Relaxed structures from a DFT study of interstitial O in a stack of amorphous HfO2 and amorphous SiO2 between TiN(001) electrodes with 1.7 more O per nm²

They can include metastable forms and reference structures, such as a clean host or a free molecule. Learned potentials proposed many of the starting structures, and made any amorphous part.

A periodic cell (Hf35N65O123Si24Ti65), relaxed in r2SCAN:
312
Lattice="10.79 0 0 0 10.79 0 -0.2897 2.055 31.5144" pbc="T T T"
N 6.382 0.275 0.049
N 10.55 1.124 -0.003
N 1.396 3.577 0.006
N 3.055 6.087 0.016
N 0.569 7.71 0.014
N 8.861 9.396 0.04
N 2.243 10.195 0.049
N 3.929 1.907 0.06
N 8.055 2.729 0.106
N 5.562 4.403 0.056
N 9.702 5.257 0.076
Ti 1.006 5.682 0.144
N 7.189 6.858 0.071
N 4.684 8.532 0.062
Ti 4.313 10.595 0.08
Ti 5.945 2.31 0.166
Ti 5.115 6.478 0.153
Ti 2.645 8.146 0.158
Ti 6.415 0.248 2.148
N 8.47 0.676 2.104
Ti 10.537 1.091 2.083
N 1.811 1.5 2.08
Ti 3.857 1.949 2.123
N 5.972 2.322 2.13
Ti 8.091 2.741 2.119
N 10.13 3.163 2.101
Ti 1.419 3.533 2.105
N 7.625 4.807 2.114
Ti 9.678 5.221 2.126
N 0.981 5.65 2.11
Ti 3.068 5.988 2.131
N 5.14 6.477 2.127
Ti 7.25 6.897 2.126
N 9.285 7.311 2.096
Ti 0.515 7.755 2.143
N 2.637 8.137 2.119
N 6.805 8.967 2.095
Ti 8.872 9.394 2.114
N 0.153 9.814 2.079
Ti 2.2 10.271 2.129
N 4.306 10.637 2.118
N 3.472 3.983 2.18
Ti 5.543 4.401 2.151
Ti 4.745 8.559 2.161
N 10.535 1.09 4.239
Ti 5.968 2.317 4.215
N 1.397 3.572 4.237
N 5.55 4.402 4.248
N 9.698 5.235 4.233
Ti 0.994 5.654 4.194
Ti 5.126 6.48 4.211
N 7.218 6.892 4.248
N 0.569 7.735 4.233
Ti 2.642 8.151 4.241
Ti 6.81 8.979 4.232
N 8.876 9.388 4.223
Ti 4.304 10.631 4.25
N 6.391 11.039 4.249
Ti 8.462 0.684 4.294
Ti 1.82 1.502 4.276
N 3.883 1.916 4.261
N 8.047 2.741 4.252
Ti 10.112 3.157 4.291
Ti 3.464 3.981 4.309
Ti 7.636 4.807 4.279
N 3.058 6.063 4.252
Ti 9.289 7.301 4.27
N 4.732 8.557 4.251
Ti 0.159 9.812 4.253
N 2.228 10.224 4.263
Ti 5.554 4.411 6.33
Ti 9.697 5.242 6.327
N 5.143 6.481 6.334
Ti 0.572 7.737 6.325
N 2.656 8.148 6.348
Ti 4.748 8.553 6.336
Ti 8.889 9.378 6.332
Ti 6.393 11.022 6.349
N 8.46 0.669 6.38
Ti 10.538 1.078 6.374
N 1.807 1.506 6.386
Ti 3.883 1.918 6.419
N 5.962 2.322 6.352
Ti 8.025 2.749 6.394
N 10.102 3.159 6.395
Ti 1.368 3.578 6.356
N 3.463 3.997 6.362
N 7.624 4.815 6.374
N 0.982 5.66 6.359
Ti 3.077 6.081 6.4
Ti 7.202 6.891 6.39
N 9.292 7.308 6.38
N 6.815 8.971 6.396
N 0.161 9.804 6.382
Ti 2.227 10.219 6.418
N 4.31 10.628 6.374
Ti 8.432 0.631 8.445
Ti 5.947 2.327 8.437
Ti 10.115 3.212 8.443
Ti 3.447 4.018 8.376
N 5.531 4.408 8.377
N 9.704 5.229 8.418
Ti 5.168 6.506 8.41
N 0.58 7.735 8.435
Ti 2.665 8.147 8.425
N 4.773 8.567 8.412
N 8.898 9.378 8.413
Ti 4.373 10.564 8.391
Ti 1.756 1.541 8.451
N 3.861 1.911 8.546
N 1.355 3.614 8.462
Ti 7.608 4.771 8.454
Ti 0.924 5.684 8.456
N 3.073 6.072 8.542
N 7.232 6.887 8.546
Ti 9.346 7.296 8.468
Ti 0.13 9.752 8.468
N 6.377 11.033 8.474
N 10.535 1.086 8.557
N 8.023 2.732 8.61
Ti 6.843 9.025 8.55
N 2.268 10.219 8.706
O 5.844 2.469 10.475
O 7.586 4.755 10.498
O 5.198 6.445 10.537
O 9.241 7.103 10.54
O 2.903 8.062 10.45
O 0.201 9.882 10.486
O 8.523 11.464 10.489
O 1.675 1.895 10.6
O 3.133 4.012 10.577
O 1.018 5.8 10.573
O 7.151 8.893 10.602
Hf 3.864 2.087 10.693
O 10.091 3.032 10.69
Hf 3.268 6.103 10.701
Hf 7.19 6.779 10.735
Hf 7.785 2.753 10.934
Hf 10.598 0.99 11.098
Hf 2.16 9.783 11.052
O 3.967 10.83 11.217
Hf 1.032 3.929 11.398
Hf 10.484 7.06 12.042
Hf 7.912 10.136 12.034
O 1.385 8.17 12.405
O 6.824 1.136 12.475
O 1.316 11.082 12.506
O 10.498 5.037 12.635
O 2.63 5.501 12.634
O 9.435 1.101 12.724
O 3.897 2.146 12.743
O 9.377 8.812 12.743
O 7.162 6.66 12.844
O 7.973 3.476 12.85
O 6.117 9.508 12.935
O 5.096 4.479 13.146
Hf 4.928 11.182 13.202
O 1.419 3.122 13.421
Hf 6.845 4.839 13.82
O 4.175 7.697 13.811
Hf 2.323 7.166 13.859
Hf 3.392 3.906 13.957
Hf 8.048 1.758 14.099
O 10.464 6.977 14.194
Hf 6.126 7.913 14.178
Hf 1.829 1.06 14.306
O 3.351 10.379 14.279
O 8.221 10.411 14.402
Hf 10.616 4.759 14.633
Hf 9.813 8.994 14.76
O 5.953 11.642 14.937
O 1.773 5.493 15.046
O 0.2 10.739 15.006
O 3.511 2.097 15.09
O 9.668 2.949 15.056
O 6.765 3.242 15.183
O 6.063 6.169 15.226
O 1.73 8.396 15.387
O 8.544 5.2 15.492
O 7.995 8.133 15.477
O 4.2 4.271 15.81
O 5.511 9.095 15.776
Hf 3.527 9.232 16.121
O 8.186 1.464 16.241
O 1.264 2.04 16.219
Hf 5.101 2.301 16.267
Hf 7.127 10.325 16.258
O 3.473 7.054 16.5
Hf 10.247 1.138 16.556
O 10.316 7.921 16.697
Hf 8.198 3.511 16.786
O -0.07 5.352 16.76
Hf 1.395 6.832 16.818
Hf 4.999 5.745 16.864
Hf 8.626 6.732 16.909
O 9.179 10.122 16.94
O 3.127 10.908 16.96
O 6.21 3.934 17.517
O 6.072 11.605 17.52
O 9.873 2.801 17.735
O 6.719 6.798 17.701
Hf 2.228 1.611 17.986
O 4.088 2.579 18.111
O 0.502 11.092 18.119
O 1.476 8.488 18.183
O 6.986 9.37 18.154
O 8.657 4.988 18.273
Hf 10.304 9.242 18.401
O 4.13 9.011 18.509
Hf 0.055 4.326 18.603
O 1.602 5.809 18.626
O 4.463 6.251 18.757
O 9.135 7.483 18.984
O 1.484 3.139 19.077
Hf 5.736 7.967 19.06
O 7.521 2.167 19.154
Hf 5.801 3.116 19.319
Hf 7.028 11.028 19.325
Hf 2.521 9.213 19.715
O 9.002 10.366 19.914
O 2.726 11.354 19.871
Hf 2.939 5.766 20.113
Hf 8.404 5.956 20.13
O 5.327 12.046 20.142
O 0.45 9.333 20.379
O 7.026 4.349 20.565
O 4.569 4.522 20.631
O 10.148 4.807 20.552
O 6.3 6.707 20.628
O 6.299 9.42 20.598
O 3.065 7.621 20.696
Si 3.919 11.735 20.897
Si 10.009 10.064 21.18
Si 5.874 5.267 21.292
O 1.715 5.157 21.567
O 4.136 10.283 21.625
O 3.741 2.168 21.936
O 10.566 11.355 21.939
Si 0.289 4.56 21.959
O 8.403 6.258 22.048
Si 5.685 9.845 22.03
O 0.383 2.992 22.297
O 9.286 9.096 22.263
O 6.531 11.153 22.506
O 5.746 5.216 22.881
Si 0.446 1.563 23.012
O 5.641 8.746 23.192
O 10.362 5.207 23.257
O 1.978 11.906 23.33
Si 3.369 1.905 23.526
O 6.566 2.817 23.504
Si 8.923 5.914 23.527
O 0.65 8.514 23.58
Si 9.823 8.68 23.753
Si 6.232 12.061 23.843
O 3.2 9.238 24.025
Si 6.405 4.332 24.091
O 4.631 11.864 24.125
O 7.871 4.978 24.346
O 9.134 7.325 24.282
Si 4.628 8.586 24.449
O 10.502 12.233 24.442
O 3.194 3.192 24.473
O 4.327 7.029 24.747
Si 1.766 8.909 24.697
O 9.545 9.839 24.835
O 7.11 11.503 25.037
O 5.409 4.273 25.368
Si -0.212 10.939 25.447
O 1.249 10.231 25.452
O 1.947 7.665 25.715
Si 3.855 3.939 25.78
O 5.2 9.233 25.819
O 2.971 5.258 26.034
Si 3.293 6.812 26.014
Si 7.185 11.607 26.661
O 7.905 2.231 26.946
O 10.262 11.366 26.938
O 3.751 3.157 27.177
O 7.89 10.235 27.152
O 5.659 11.778 27.189
O 4.032 7.438 27.302
Si 4.947 8.762 27.385
O 8.233 4.82 27.579
O 8.685 7.515 27.602
O 1.721 12.43 27.617
O 10.207 3.021 27.837
Si 8.607 3.279 27.972
Si 0.144 12.373 28.024
O 6.334 8.493 28.132
Si 7.919 8.9 28.1
O 4.187 9.931 28.237
Si 2.826 2.553 28.378
Si 8.544 6.137 28.507
Si 5.017 11.3 28.597
O 3.943 12.405 29.211
O 2.014 3.417 29.448
O 9.805 5.648 29.428
O 3.257 6.03 29.427
O 8.104 2.921 29.466
O 7.352 6.508 29.547
O 8.675 9.29 29.472
O -0.072 11.799 29.497
O 6.24 11.059 29.585
Ti 3.208 6.058 31.048
Ti 9.896 5.272 31.233
Ti 8.16 2.768 31.284
Ti 1.603 3.536 31.303
Ti 7.289 6.828 31.348
Ti 8.948 9.334 31.282
Ti -0.135 11.824 31.335
Ti 6.5 11.054 31.439
